Relaxed structures from a DFT study of gaseous Nb(NH2)2; name: diamidoniobium

They can include metastable forms and fragments. An ion may have rearranged or come apart. Learned potentials proposed many of the starting structures.

The neutral form of Nb(NH2)2 (4 H, 2 N and 1 Nb atoms, quartet), relaxed in ωB97X-D3(BJ):
7
pbc="F F F"
Nb 0.41 -0.077 -0.607
N -1.282 -1.114 -0.724
H -1.663 -1.359 -1.633
H -1.953 -1.371 -0.015
N 1.281 1.115 0.724
H 2.289 1.245 0.703
H 0.918 1.562 1.553

The cation of Nb(NH2)2 (4 H, 2 N and 1 Nb atoms, charge +1, triplet), relaxed in ωB97X-D3(BJ):
7
pbc="F F F"
Nb 0.472 0.122 -0.964
N -1.13 -0.877 -0.701
H -1.416 -1.659 -1.291
H -1.803 -0.765 0.051
N 1.142 0.91 0.637
H 2.129 1.1 0.808
H 0.606 1.169 1.46

The anion of Nb(NH2)2 (4 H, 2 N and 1 Nb atoms, charge -1, triplet), relaxed in ωB97X-D3(BJ):
7
pbc="F F F"
Nb 0.293 -0.048 -0.439
N -1.363 -1.159 -0.719
H -1.529 -1.358 -1.707
H -2.154 -1.476 -0.184
N 1.304 1.167 0.808
H 2.291 1.243 0.553
H 1.158 1.632 1.689
